Relaxed structures: F-43m AlAs(100) on P3121 Te(10-10)

8 cells of AlAs(100) on 5 of Te(10-10), with [010] along [0001]; the film is strained by +5.0% and −1.5% in the plane and −1.5% along its normal. The learned potential PET-MAD placed the film on the substrate, for up to three pairs of terminations. DFT then relaxed up to 6 Å on each side of the interface, with the rest of the substrate held and the rest of the film rigid, and the same atoms of each slab alone.

The interface (56 Al, 56 As and 90 Te atoms), relaxed in r2SCAN+rVV10:
202
Lattice="0 5.9503 0 -22.3329 0 0 0 0 56" pbc="T T F"
Te -19.584 5.838 6.676
Te -15.118 5.838 6.676
Te -10.651 5.838 6.676
Te -6.184 5.838 6.676
Te -1.718 5.838 6.676
Te -21.264 1.902 7.589
Te -16.798 1.902 7.589
Te -12.331 1.902 7.589
Te -7.864 1.902 7.589
Te -3.398 1.902 7.589
Te -19.516 3.876 8.701
Te -15.049 3.876 8.701
Te -10.583 3.876 8.701
Te -6.116 3.876 8.701
Te -1.65 3.876 8.701
Te -21.76 5.936 10.597
Te -17.294 5.936 10.597
Te -12.827 5.936 10.597
Te -8.361 5.936 10.597
Te -3.894 5.936 10.597
Te -19.051 1.983 11.61
Te -14.585 1.983 11.61
Te -10.118 1.983 11.61
Te -5.651 1.983 11.61
Te -1.185 1.983 11.61
Te -21.74 3.967 12.636
Te -17.274 3.967 12.636
Te -12.807 3.967 12.636
Te -8.341 3.967 12.636
Te -3.874 3.967 12.636
Te -19.507 0 14.452
Te -15.041 0 14.452
Te -10.574 0 14.452
Te -6.107 0 14.452
Te -1.641 0 14.452
Te -21.284 1.983 15.478
Te -16.818 1.983 15.478
Te -12.351 1.983 15.478
Te -7.885 1.983 15.478
Te -3.418 1.983 15.478
Te -19.507 3.967 16.505
Te -15.041 3.967 16.505
Te -10.574 3.967 16.505
Te -6.107 3.967 16.505
Te -1.641 3.967 16.505
Te -21.74 0 18.32
Te -17.274 0 18.32
Te -12.807 0 18.32
Te -8.341 0 18.32
Te -3.874 0 18.32
Te -19.051 1.983 19.347
Te -14.585 1.983 19.347
Te -10.118 1.983 19.347
Te -5.651 1.983 19.347
Te -1.185 1.983 19.347
Te -21.74 3.967 20.373
Te -17.274 3.967 20.373
Te -12.807 3.967 20.373
Te -8.341 3.967 20.373
Te -3.874 3.967 20.373
Te -19.507 0 22.189
Te -15.041 0 22.189
Te -10.574 0 22.189
Te -6.107 0 22.189
Te -1.641 0 22.189
Te -21.284 1.983 23.215
Te -16.818 1.983 23.215
Te -12.351 1.983 23.215
Te -7.885 1.983 23.215
Te -3.418 1.983 23.215
Te -6.07 3.888 24.175
Te -1.52 3.914 24.197
Te -10.564 3.966 24.208
Te -19.463 4.122 24.375
Te -14.879 4.401 24.538
Te -17.514 1.021 25.634
Te -21.384 5.269 26.023
Te -3.966 5.63 26.009
Te -8.25 5.573 26.196
Te -13.253 5.763 26.288
Te -6.088 1.367 26.752
Te -1.557 0.852 27.278
Te -14.861 1.772 27.544
Te -9.543 1.655 27.744
Te -20.974 1.969 27.982
Te -3.712 3.283 28.031
Te -16.777 4.031 29.178
Te -11.193 4.04 29.343
Te -6.044 4.412 29.291
As -19.215 0.708 29.409
Te -0.023 4.091 29.441
As -13.577 0.72 29.563
As -2.832 1.172 29.58
As -8.177 0.747 29.751
Al -18.097 2.445 30.809
Al -15.287 5.425 30.842
Al -12.561 2.485 30.94
Al -4.192 5.464 30.88
Al -7.06 2.513 30.972
Al -1.299 2.456 31.026
Al -20.7 5.498 30.971
Al -9.82 5.465 31.043
As -22.223 0.961 32.347
As -16.69 0.98 32.254
As -5.52 1.063 32.304
As -19.433 3.906 32.332
As -13.954 3.969 32.337
As -2.779 3.987 32.298
As -11.186 1.022 32.404
As -8.375 3.997 32.414
Al -20.855 2.479 33.741
Al -15.335 2.466 33.699
Al -4.144 2.51 33.74
Al -18.057 5.447 33.687
Al -12.574 5.456 33.74
Al -6.926 5.49 33.72
Al -1.347 5.459 33.709
Al -9.759 2.478 33.772
As -19.472 0.972 35.117
As -13.941 1.008 35.136
As -8.323 1.002 35.133
As -2.743 1 35.111
As -22.292 3.965 35.112
As -16.701 3.965 35.124
As -11.145 3.989 35.139
As -5.543 3.991 35.124
Al -18.103 2.486 36.514
Al -12.52 2.486 36.514
Al -6.936 2.486 36.514
Al -1.353 2.486 36.514
Al -20.895 5.461 36.514
Al -15.311 5.461 36.514
Al -9.728 5.461 36.514
Al -4.145 5.461 36.514
As -22.29 0.998 37.909
As -16.707 0.998 37.909
As -11.124 0.998 37.909
As -5.541 0.998 37.909
As -19.499 3.974 37.909
As -13.915 3.974 37.909
As -8.332 3.974 37.909
As -2.749 3.974 37.909
Al -20.895 2.486 39.304
Al -15.311 2.486 39.304
Al -9.728 2.486 39.304
Al -4.145 2.486 39.304
Al -18.103 5.461 39.304
Al -12.52 5.461 39.304
Al -6.936 5.461 39.304
Al -1.353 5.461 39.304
As -19.499 0.998 40.7
As -13.915 0.998 40.7
As -8.332 0.998 40.7
As -2.749 0.998 40.7
As -22.29 3.974 40.7
As -16.707 3.974 40.7
As -11.124 3.974 40.7
As -5.541 3.974 40.7
Al -18.103 2.486 42.095
Al -12.52 2.486 42.095
Al -6.936 2.486 42.095
Al -1.353 2.486 42.095
Al -20.895 5.461 42.095
Al -15.311 5.461 42.095
Al -9.728 5.461 42.095
Al -4.145 5.461 42.095
As -22.29 0.998 43.49
As -16.707 0.998 43.49
As -11.124 0.998 43.49
As -5.541 0.998 43.49
As -19.499 3.974 43.49
As -13.915 3.974 43.49
As -8.332 3.974 43.49
As -2.749 3.974 43.49
Al -20.892 2.519 44.875
Al -15.309 2.519 44.875
Al -9.725 2.519 44.875
Al -4.142 2.519 44.875
Al -18.114 5.436 44.877
Al -12.531 5.436 44.877
Al -6.948 5.436 44.877
Al -1.365 5.436 44.877
As -19.506 1.002 46.243
As -13.923 1.002 46.243
As -8.34 1.002 46.243
As -2.756 1.002 46.243
As -22.295 3.974 46.323
As -16.712 3.974 46.323
As -11.129 3.974 46.323
As -5.545 3.974 46.323
Al -17.737 2.09 47.565
Al -12.153 2.09 47.565
Al -6.57 2.09 47.565
Al -0.987 2.09 47.565
Al -21.273 5.862 47.563
Al -15.69 5.862 47.563
Al -10.107 5.862 47.563
Al -4.524 5.862 47.563
As -22.299 0.998 49.346
As -16.715 0.998 49.346
As -11.132 0.998 49.346
As -5.549 0.998 49.346

The strained slab of F-43m AlAs(100) alone (56 Al and 56 As atoms), relaxed in r2SCAN+rVV10:
112
Lattice="0 5.9503 0 -22.3329 0 0 0 0 33.6" pbc="T T F"
As -19.524 1.029 6.758
As -13.94 1.029 6.758
As -8.357 1.028 6.758
As -2.774 1.028 6.758
Al -18.479 2.082 8.52
Al -12.896 2.082 8.52
Al -7.313 2.082 8.521
Al -1.729 2.082 8.521
Al -20.511 5.873 8.521
Al -14.928 5.872 8.521
Al -9.345 5.872 8.521
Al -3.762 5.872 8.521
As -19.493 3.979 9.769
As -13.91 3.979 9.769
As -8.326 3.979 9.769
As -2.743 3.979 9.769
As -22.29 0.998 9.852
As -16.707 0.998 9.851
As -11.124 0.998 9.851
As -5.541 0.998 9.851
Al -20.9 2.517 11.222
Al -15.317 2.517 11.222
Al -9.734 2.517 11.222
Al -4.151 2.517 11.222
Al -18.094 5.438 11.229
Al -12.511 5.438 11.229
Al -6.928 5.438 11.229
Al -1.345 5.438 11.229
As -19.498 1.004 12.607
As -13.915 1.004 12.607
As -8.331 1.004 12.607
As -2.748 1.004 12.607
As -22.287 3.977 12.631
As -16.704 3.977 12.631
As -11.12 3.977 12.631
As -5.537 3.977 12.631
Al -18.1 2.49 14.01
Al -12.517 2.49 14.01
Al -6.934 2.49 14.01
Al -1.35 2.49 14.01
Al -20.892 5.465 14.01
Al -15.308 5.465 14.01
Al -9.725 5.465 14.01
Al -4.142 5.465 14.01
As -22.287 1.002 15.405
As -16.704 1.002 15.405
As -11.121 1.002 15.405
As -5.538 1.002 15.405
As -19.496 3.977 15.405
As -13.913 3.977 15.405
As -8.329 3.977 15.405
As -2.746 3.977 15.405
Al -20.892 2.49 16.8
Al -15.308 2.49 16.8
Al -9.725 2.49 16.8
Al -4.142 2.49 16.8
Al -18.1 5.465 16.8
Al -12.517 5.465 16.8
Al -6.934 5.465 16.8
Al -1.35 5.465 16.8
As -19.496 1.002 18.195
As -13.913 1.002 18.195
As -8.329 1.002 18.195
As -2.746 1.002 18.195
As -22.287 3.977 18.195
As -16.704 3.977 18.195
As -11.121 3.977 18.195
As -5.538 3.977 18.195
Al -18.1 2.49 19.591
Al -12.517 2.49 19.591
Al -6.934 2.49 19.591
Al -1.35 2.49 19.591
Al -20.892 5.465 19.591
Al -15.308 5.465 19.591
Al -9.725 5.465 19.591
Al -4.142 5.465 19.591
As -22.287 1.002 20.986
As -16.704 1.002 20.986
As -11.121 1.002 20.986
As -5.538 1.002 20.986
As -19.496 3.977 20.986
As -13.913 3.977 20.986
As -8.329 3.977 20.986
As -2.746 3.977 20.986
Al -20.889 2.523 22.372
Al -15.306 2.523 22.372
Al -9.722 2.523 22.372
Al -4.139 2.523 22.372
Al -18.111 5.44 22.373
Al -12.528 5.44 22.373
Al -6.945 5.44 22.373
Al -1.362 5.44 22.373
As -19.503 1.005 23.739
As -13.92 1.005 23.739
As -8.337 1.005 23.739
As -2.754 1.005 23.739
As -22.292 3.978 23.819
As -16.709 3.978 23.819
As -11.126 3.978 23.819
As -5.543 3.978 23.819
Al -17.734 2.094 25.061
Al -12.15 2.094 25.061
Al -6.567 2.094 25.061
Al -0.984 2.094 25.061
Al -21.271 5.866 25.058
Al -15.687 5.866 25.058
Al -10.104 5.866 25.058
Al -4.521 5.866 25.058
As -22.296 1.001 26.841
As -16.712 1.001 26.841
As -11.129 1.001 26.841
As -5.546 1.001 26.841

The interface (56 Al, 56 As and 90 Te atoms), relaxed in r2SCAN+rVV10:
202
Lattice="0 5.9503 0 -22.3329 0 0 0 0 56" pbc="T T F"
Te -19.584 5.838 7.437
Te -15.118 5.838 7.437
Te -10.651 5.838 7.437
Te -6.184 5.838 7.437
Te -1.718 5.838 7.437
Te -21.264 1.902 8.35
Te -16.798 1.902 8.35
Te -12.331 1.902 8.35
Te -7.864 1.902 8.35
Te -3.398 1.902 8.35
Te -19.516 3.876 9.462
Te -15.049 3.876 9.462
Te -10.583 3.876 9.462
Te -6.116 3.876 9.462
Te -1.65 3.876 9.462
Te -21.76 5.936 11.358
Te -17.294 5.936 11.358
Te -12.827 5.936 11.358
Te -8.361 5.936 11.358
Te -3.894 5.936 11.358
Te -19.051 1.983 12.371
Te -14.585 1.983 12.371
Te -10.118 1.983 12.371
Te -5.651 1.983 12.371
Te -1.185 1.983 12.371
Te -21.74 3.967 13.397
Te -17.274 3.967 13.397
Te -12.807 3.967 13.397
Te -8.341 3.967 13.397
Te -3.874 3.967 13.397
Te -19.507 0 15.213
Te -15.041 0 15.213
Te -10.574 0 15.213
Te -6.107 0 15.213
Te -1.641 0 15.213
Te -21.284 1.983 16.239
Te -16.818 1.983 16.239
Te -12.351 1.983 16.239
Te -7.885 1.983 16.239
Te -3.418 1.983 16.239
Te -19.507 3.967 17.265
Te -15.041 3.967 17.265
Te -10.574 3.967 17.265
Te -6.107 3.967 17.265
Te -1.641 3.967 17.265
Te -21.74 0 19.081
Te -17.274 0 19.081
Te -12.807 0 19.081
Te -8.341 0 19.081
Te -3.874 0 19.081
Te -19.051 1.983 20.108
Te -14.585 1.983 20.108
Te -10.118 1.983 20.108
Te -5.651 1.983 20.108
Te -1.185 1.983 20.108
Te -21.74 3.967 21.134
Te -17.274 3.967 21.134
Te -12.807 3.967 21.134
Te -8.341 3.967 21.134
Te -3.874 3.967 21.134
Te -19.507 0 22.949
Te -15.041 0 22.949
Te -10.574 0 22.949
Te -6.107 0 22.949
Te -1.641 0 22.949
Te -21.284 1.983 23.976
Te -16.818 1.983 23.976
Te -12.351 1.983 23.976
Te -7.885 1.983 23.976
Te -3.418 1.983 23.976
Te -19.504 3.939 24.978
Te -15.121 3.98 24.985
Te -10.641 3.985 24.966
Te -6.09 3.999 25.042
Te -1.467 4.029 25.037
Te -3.577 5.875 26.627
Te -7.794 0.188 26.73
Te -21.532 5.102 26.94
Te -17.301 0.025 27.546
Te -11.644 0.723 27.912
Te -14.698 1.131 27.927
Te -19.2 1.989 28.128
Te -9.267 2.17 28.257
Te -2.848 3.837 28.406
Te -4.746 1.715 28.603
Te -0.669 0.755 28.828
Te -6.812 4.944 29.105
Te -17.399 3.847 30.109
Te -11.857 4.418 30.085
Al -2.919 0.588 30.336
Al -13.9 0.479 30.352
Al -8.316 0.757 30.386
Al -20.336 1.292 30.449
Te -22.136 3.385 30.434
As -7.039 2.362 31.625
As -12.851 2.276 31.706
As -15.625 5.247 31.705
As -4.459 5.225 31.666
As -9.976 5.406 31.721
As -18.483 2.196 31.899
As -1.738 2.228 31.889
As -21.047 5.347 31.904
Al -8.542 3.67 33.034
Al -5.768 0.827 33.06
Al -14.256 3.737 33.113
Al -16.941 0.775 33.166
Al -11.417 0.887 33.159
Al -3.111 3.907 33.171
Al -0.274 0.782 33.263
Al -19.689 3.803 33.28
As -9.99 2.325 34.536
As -4.427 2.31 34.54
As -12.811 5.257 34.48
As -7.223 5.271 34.454
As -21.175 2.31 34.576
As -15.589 2.282 34.566
As -18.319 5.295 34.623
As -1.647 5.255 34.622
Al -14.172 0.793 35.935
Al -8.589 0.794 35.91
Al -11.402 3.799 35.929
Al -5.839 3.802 35.914
Al -19.773 0.82 35.964
Al -3.05 0.84 35.953
Al -16.96 3.769 35.975
Al -0.236 3.781 35.979
As -18.377 2.299 37.339
As -12.793 2.299 37.339
As -7.21 2.299 37.339
As -1.627 2.299 37.339
As -21.168 5.274 37.339
As -15.585 5.274 37.339
As -10.002 5.274 37.339
As -4.418 5.274 37.339
Al -16.981 0.812 38.734
Al -11.398 0.812 38.734
Al -5.814 0.812 38.734
Al -0.231 0.812 38.734
Al -19.772 3.787 38.734
Al -14.189 3.787 38.734
Al -8.606 3.787 38.734
Al -3.023 3.787 38.734
As -21.168 2.299 40.129
As -15.585 2.299 40.129
As -10.002 2.299 40.129
As -4.418 2.299 40.129
As -18.377 5.274 40.129
As -12.793 5.274 40.129
As -7.21 5.274 40.129
As -1.627 5.274 40.129
Al -19.772 0.812 41.525
Al -14.189 0.812 41.525
Al -8.606 0.812 41.525
Al -3.023 0.812 41.525
Al -16.981 3.787 41.525
Al -11.398 3.787 41.525
Al -5.814 3.787 41.525
Al -0.231 3.787 41.525
As -18.377 2.299 42.92
As -12.793 2.299 42.92
As -7.21 2.299 42.92
As -1.627 2.299 42.92
As -21.168 5.274 42.92
As -15.585 5.274 42.92
As -10.002 5.274 42.92
As -4.418 5.274 42.92
Al -16.981 0.812 44.315
Al -11.398 0.812 44.315
Al -5.814 0.812 44.315
Al -0.231 0.812 44.315
Al -19.772 3.787 44.315
Al -14.189 3.787 44.315
Al -8.606 3.787 44.315
Al -3.023 3.787 44.315
As -21.179 2.29 45.71
As -15.596 2.29 45.71
As -10.012 2.29 45.71
As -4.429 2.29 45.71
As -18.362 5.281 45.708
As -12.779 5.281 45.708
As -7.196 5.281 45.708
As -1.613 5.281 45.708
Al -19.764 0.813 47.127
Al -14.18 0.813 47.127
Al -8.597 0.813 47.127
Al -3.014 0.813 47.127
Al -16.972 3.793 47.142
Al -11.389 3.793 47.142
Al -5.806 3.793 47.142
Al -0.222 3.793 47.142
Al -16.967 0.819 48.382
Al -11.384 0.819 48.382
Al -5.801 0.819 48.382
Al -0.218 0.819 48.382
As -18.556 2.473 48.583
As -12.973 2.473 48.583
As -7.39 2.473 48.583
As -1.806 2.473 48.583
As -20.972 5.106 48.583
As -15.389 5.106 48.583
As -9.806 5.106 48.583
As -4.222 5.106 48.583

The strained slab of F-43m AlAs(100) alone (56 Al and 56 As atoms), relaxed in r2SCAN+rVV10:
112
Lattice="0 5.9503 0 -22.3329 0 0 0 0 30.24" pbc="T T F"
As -18.204 2.476 6.648
As -12.619 2.476 6.647
As -7.037 2.476 6.646
As -1.454 2.476 6.647
As -21.372 5.111 6.648
As -15.789 5.111 6.647
As -10.205 5.111 6.647
As -4.623 5.111 6.647
Al -19.789 0.819 6.777
Al -14.205 0.819 6.764
Al -8.623 0.82 6.773
Al -3.04 0.82 6.764
Al -16.995 0.819 8.132
Al -11.413 0.817 8.132
Al -5.829 0.82 8.132
Al -0.247 0.817 8.132
Al -19.787 3.793 8.103
Al -14.203 3.793 8.103
Al -8.62 3.794 8.103
Al -3.038 3.794 8.103
As -21.171 2.302 9.542
As -15.587 2.303 9.542
As -10.005 2.302 9.541
As -4.421 2.303 9.542
As -18.401 5.284 9.542
As -12.819 5.283 9.542
As -7.235 5.284 9.542
As -1.652 5.283 9.542
Al -19.786 0.818 10.942
Al -14.202 0.817 10.942
Al -8.62 0.818 10.942
Al -3.036 0.818 10.942
Al -16.994 3.792 10.928
Al -11.411 3.792 10.928
Al -5.828 3.793 10.928
Al -0.245 3.793 10.928
As -18.388 2.303 12.327
As -12.805 2.303 12.327
As -7.222 2.303 12.327
As -1.639 2.303 12.327
As -21.18 5.278 12.327
As -15.597 5.278 12.327
As -10.013 5.278 12.327
As -4.43 5.278 12.327
Al -16.992 0.816 13.722
Al -11.409 0.816 13.722
Al -5.826 0.816 13.722
Al -0.243 0.816 13.722
Al -19.784 3.791 13.722
Al -14.201 3.791 13.722
Al -8.617 3.791 13.722
Al -3.034 3.791 13.722
As -21.18 2.303 15.117
As -15.597 2.303 15.117
As -10.013 2.303 15.117
As -4.43 2.303 15.117
As -18.388 5.278 15.117
As -12.805 5.278 15.117
As -7.222 5.278 15.117
As -1.639 5.278 15.117
Al -19.784 0.816 16.513
Al -14.201 0.816 16.513
Al -8.617 0.816 16.513
Al -3.034 0.816 16.513
Al -16.992 3.791 16.513
Al -11.409 3.791 16.513
Al -5.826 3.791 16.513
Al -0.243 3.791 16.513
As -18.388 2.303 17.908
As -12.805 2.303 17.908
As -7.222 2.303 17.908
As -1.639 2.303 17.908
As -21.18 5.278 17.908
As -15.597 5.278 17.908
As -10.013 5.278 17.908
As -4.43 5.278 17.908
Al -16.992 0.816 19.303
Al -11.409 0.816 19.303
Al -5.826 0.816 19.303
Al -0.243 0.816 19.303
Al -19.784 3.791 19.303
Al -14.201 3.791 19.303
Al -8.617 3.791 19.303
Al -3.034 3.791 19.303
As -21.191 2.294 20.698
As -15.607 2.294 20.698
As -10.024 2.294 20.698
As -4.441 2.294 20.698
As -18.374 5.285 20.697
As -12.791 5.285 20.697
As -7.207 5.285 20.697
As -1.624 5.285 20.697
Al -19.775 0.817 22.115
Al -14.192 0.817 22.115
Al -8.609 0.817 22.115
Al -3.025 0.817 22.115
Al -16.983 3.797 22.13
Al -11.4 3.797 22.13
Al -5.817 3.797 22.13
Al -0.234 3.797 22.13
Al -16.979 0.823 23.37
Al -11.396 0.823 23.37
Al -5.813 0.823 23.37
Al -0.229 0.823 23.37
As -18.568 2.476 23.571
As -12.984 2.476 23.571
As -7.401 2.476 23.571
As -1.818 2.476 23.571
As -20.984 5.11 23.571
As -15.4 5.11 23.571
As -9.817 5.11 23.571
As -4.234 5.11 23.571
